Relaxed structures from a DFT study of the aqueous equilibrium [Cu(H2O)4]⁺ + C2F3O2⁻ ⇌ [Cu(C2F3O2)(H2O)3] + H2O; ligand, in any protonation state: trifluoroacetate

They can include metastable forms and fragments. Learned potentials proposed many of the starting structures.

A dissolved species (2 C, 1 Cu, 3 F, 4 H and 4 O atoms, singlet), relaxed in B3LYP-D4 in a continuum of water:
14
pbc="F F F"
Cu 0.722 1.319 -0.073
O 0.677 -0.525 0.511
C -0.215 -1.368 0.212
C 0.053 -2.769 0.848
F 1.199 -3.295 0.366
F 0.186 -2.676 2.185
F -0.929 -3.644 0.599
O -1.22 -1.237 -0.494
O -1.14 1.344 -1.453
O 1.356 3.169 -0.319
H -1.847 1.898 -1.088
H -1.372 0.421 -1.196
H 1.874 3.546 0.411
H 0.658 3.818 -0.509

A dissolved species (2 C, 1 Cu, 3 F, 6 H and 5 O atoms, singlet), relaxed in B3LYP-D4 in a continuum of water:
17
pbc="F F F"
Cu 0.688 -0.741 -0.615
O -0.915 -0.486 0.573
C -1.171 0.574 1.199
C -2.5 0.496 2.016
F -2.688 1.564 2.804
F -2.527 -0.598 2.803
F -3.562 0.416 1.185
O -0.537 1.64 1.241
O 0.115 -0.685 -2.762
O 2.298 -2.046 -0.836
O 1.63 1.356 -0.417
H 2.455 1.323 0.091
H 2.669 -2.369 0
H 0.772 -0.219 -3.304
H 3.048 -1.645 -1.304
H -0.71 -0.195 -2.907
H 0.934 1.614 0.235

A dissolved species (2 C, 1 Cu, 3 F, 2 H and 3 O atoms, singlet), relaxed in B3LYP-D4 in a continuum of water:
11
pbc="F F F"
Cu -1.665 -0.381 0.23
O 1.269 -1.001 -0.736
C 1.06 0.068 -0.173
C 2.252 1.055 0.032
F 2.414 1.355 1.336
F 2.033 2.213 -0.622
F 3.41 0.552 -0.414
O -0.026 0.537 0.296
O -3.39 -1.221 0.255
H -3.379 -2.194 0.279
H -3.979 -0.982 -0.482

A dissolved species (2 C, 1 Cu, 3 F, 4 H and 4 O atoms, singlet), relaxed in B3LYP-D4 in a continuum of water:
14
pbc="F F F"
Cu 1.198 -0.775 0.49
O -0.31 -0.632 -0.718
C -1.093 0.356 -0.787
C -2.257 0.148 -1.809
F -3.228 -0.607 -1.25
F -2.815 1.308 -2.184
F -1.847 -0.485 -2.921
O -1.082 1.417 -0.152
O 2.757 -1.524 1.437
O 1.036 1.249 1.595
H 0.223 1.485 1.091
H 3.266 -2.205 0.968
H 0.745 1.127 2.512
H 3.408 -0.863 1.729

A dissolved species with 12 outer waters (2 C, 1 Cu, 3 F, 28 H and 16 O atoms, singlet), relaxed in B3LYP-D4 in a continuum of water:
50
pbc="F F F"
Cu -0.426 -1.565 -0.111
O -1.235 -3.322 0.3
C -2.073 -3.913 -0.441
C -2.642 -5.215 0.21
F -1.655 -6.104 0.442
F -3.226 -4.947 1.395
F -3.555 -5.818 -0.563
O -2.473 -3.607 -1.568
O -1.19 -1.188 -2.135
O 0.533 0.012 0.586
H -1.762 -0.376 -2.065
H -1.78 -1.969 -2.184
H 0.599 -0.094 1.571
H -0.065 0.807 0.458
O -1.184 2.03 3.089
H -0.726 2.695 3.625
H -0.675 1.198 3.223
O -1.067 2.125 0.348
H -0.457 2.787 -0.051
H -1.125 2.291 1.319
O 2.846 5.198 -1.14
H 2.965 5.62 -0.276
H 3.459 4.421 -1.135
O -0.632 2.576 -3.484
H -0.775 3.229 -4.184
H -0.138 3.042 -2.763
O -1 -2.761 3.109
H -1.133 -3.035 2.18
H -0.42 -3.456 3.497
O 0.738 3.404 -1.279
H 1.316 2.603 -1.283
H 1.373 4.156 -1.208
O 4.321 2.879 -1.296
H 3.63 2.175 -1.28
H 4.91 2.675 -0.554
O 0.267 -0.366 3.229
H 1.007 -0.446 3.849
H -0.19 -1.252 3.227
O 2.251 1.058 -1.35
H 1.813 0.614 -0.593
H 1.813 0.685 -2.157
O 0.625 -4.715 4.237
H 1.497 -4.75 3.811
H 0.82 -4.513 5.165
O 0.831 0.179 -3.53
H 0.326 1.013 -3.655
H 0.175 -0.435 -3.135
O -2.459 1.181 -1.888
H -2.114 1.494 -1.023
H -1.939 1.702 -2.54

A dissolved species with 12 outer waters (2 C, 1 Cu, 3 F, 30 H and 17 O atoms, singlet), relaxed in B3LYP-D4 in a continuum of water:
53
pbc="F F F"
Cu -0.366 0.076 -0.364
O -1.778 1.213 0.553
C -1.617 2.383 0.98
C -2.893 2.982 1.65
F -3.849 3.2 0.722
F -2.652 4.149 2.263
F -3.407 2.14 2.565
O -0.607 3.104 0.92
O -0.849 -0.045 -2.56
O 0.527 -1.785 -0.236
O 1.306 1.587 -0.369
H 1.985 1.306 0.298
H 1.223 -1.812 0.48
H -0.858 0.819 -2.997
H 0.984 -1.912 -1.1
H -1.788 -0.394 -2.612
H 0.771 2.287 0.064
O 3.488 2.802 3.064
H 2.583 3.201 3.092
H 3.673 2.531 3.975
O -2.808 -3.749 -2.303
H -2.264 -3.772 -1.478
H -2.217 -4.064 -3.003
O -3.312 -1.034 -2.533
H -3.165 -2.009 -2.481
H -3.632 -0.776 -1.632
O 2.859 0.784 -2.532
H 2.455 -0.091 -2.72
H 2.249 1.187 -1.877
O 0.963 3.9 3.11
H 0.983 4.869 3.109
H 0.39 3.66 2.351
O -1.433 -3.626 0.067
H -0.682 -2.982 -0.018
H -1.044 -4.442 0.419
O -3.55 -2.569 1.471
H -2.791 -2.99 0.998
H -4.27 -3.215 1.414
O 2.28 -1.723 1.766
H 3.003 -2.367 1.72
H 2.711 -0.835 1.663
O 5.011 0.653 -0.832
H 5.463 -0.199 -0.921
H 4.285 0.634 -1.507
O -4.083 -0.284 0.006
H -3.931 -1.098 0.543
H -3.344 0.309 0.254
O 1.369 -1.589 -2.838
H 0.517 -1.101 -2.95
H 1.398 -2.255 -3.541
O 3.271 0.738 1.295
H 4.005 0.744 0.635
H 3.439 1.46 1.952
